Relaxed surfaces of CdGeCu2Te4 (I-42m)

Miller indices refer to the conventional cell with roughly a = 6.2 Å, c = 12.1 Å. A slab's termination, or an adsorbate's site, needn't be the most stable one. Unless it was free, the lattice is the bulk crystal's, which may come from another functional.

A (001) slab with H added as an adsorbate (2 Cd, 4 Cu, 2 Ge, 1 H and 8 Te atoms, net moment 0.6 μB), relaxed in RPBE with the first 11 atoms held:
17
Lattice="6.3342 0 0 0 6.3342 0 0 0 26.6493" pbc="T T F"
Cu 0 3.167 7.144
Te 4.473 1.583 7.304
Te 1.861 4.751 7.304
Cd 0 0 8.923
Ge 3.167 3.167 9.048
Te 1.647 1.668 10.701
Te 4.687 4.666 10.701
Cu 3.167 0 12.05
Cu 0 3.167 12.1
Te 4.814 1.499 13.449
Te 1.52 4.835 13.449
Ge 6.098 6.11 15.122
Cd 3.057 3.036 15.268
Te 1.173 1.386 16.74
Cu 2.827 5.958 17.21
Te 4.429 4.132 17.649
H 3.405 3.275 18.687

A (001) slab with H added as an adsorbate (2 Cd, 4 Cu, 2 Ge, 1 H and 8 Te atoms), relaxed in RPBE with the first 11 atoms held:
17
Lattice="6.3342 0 0 0 6.3342 0 0 0 26.6493" pbc="T T F"
Cu 0 3.167 7.144
Te 4.473 1.583 7.304
Te 1.861 4.751 7.304
Cd 0 0 8.923
Ge 3.167 3.167 9.048
Te 1.647 1.668 10.701
Te 4.687 4.666 10.701
Cu 3.167 0 12.05
Cu 0 3.167 12.1
Te 4.814 1.499 13.449
Te 1.52 4.835 13.449
Ge 0.181 0.161 15.166
Cd 3.293 3.302 15.156
Te 5.149 4.81 16.809
Cu 3.558 0.286 17.295
Te 1.78 2.02 17.367
H 3.271 1.611 18.316

A (001) slab with H added as an adsorbate (2 Cd, 4 Cu, 2 Ge, 1 H and 8 Te atoms), relaxed in RPBE with the first 11 atoms held:
17
Lattice="6.3342 0 0 0 6.3342 0 0 0 26.6493" pbc="T T F"
Cu 0 3.167 7.144
Te 4.473 1.583 7.304
Te 1.861 4.751 7.304
Cd 0 0 8.923
Ge 3.167 3.167 9.048
Te 1.647 1.668 10.701
Te 4.687 4.666 10.701
Cu 3.167 0 12.05
Cu 0 3.167 12.1
Te 4.814 1.499 13.449
Te 1.52 4.835 13.449
H 6.148 4.024 13.429
Ge 6.287 0.038 15.299
Cd 3.147 3.068 15.252
Te 4.869 4.675 16.94
Te 1.317 1.705 17.002
Cu 3.093 0.02 17.065

A (001) slab (2 Cd, 4 Cu, 2 Ge and 8 Te atoms), relaxed in RPBE with the first 11 atoms held:
16
Lattice="6.3342 0 0 0 6.3342 0 0 0 26.6493" pbc="T T F"
Cu 0 3.167 7.144
Te 4.473 1.583 7.304
Te 1.861 4.751 7.304
Cd 0 0 8.923
Ge 3.167 3.167 9.048
Te 1.647 1.668 10.701
Te 4.687 4.666 10.701
Cu 3.167 0 12.05
Cu 0 3.167 12.1
Te 4.814 1.499 13.449
Te 1.52 4.835 13.449
Ge 0.005 0.004 15.096
Cd 3.181 3.177 15.224
Te 1.315 1.6 16.83
Te 5.039 4.767 16.852
Cu 3.18 0.019 16.999
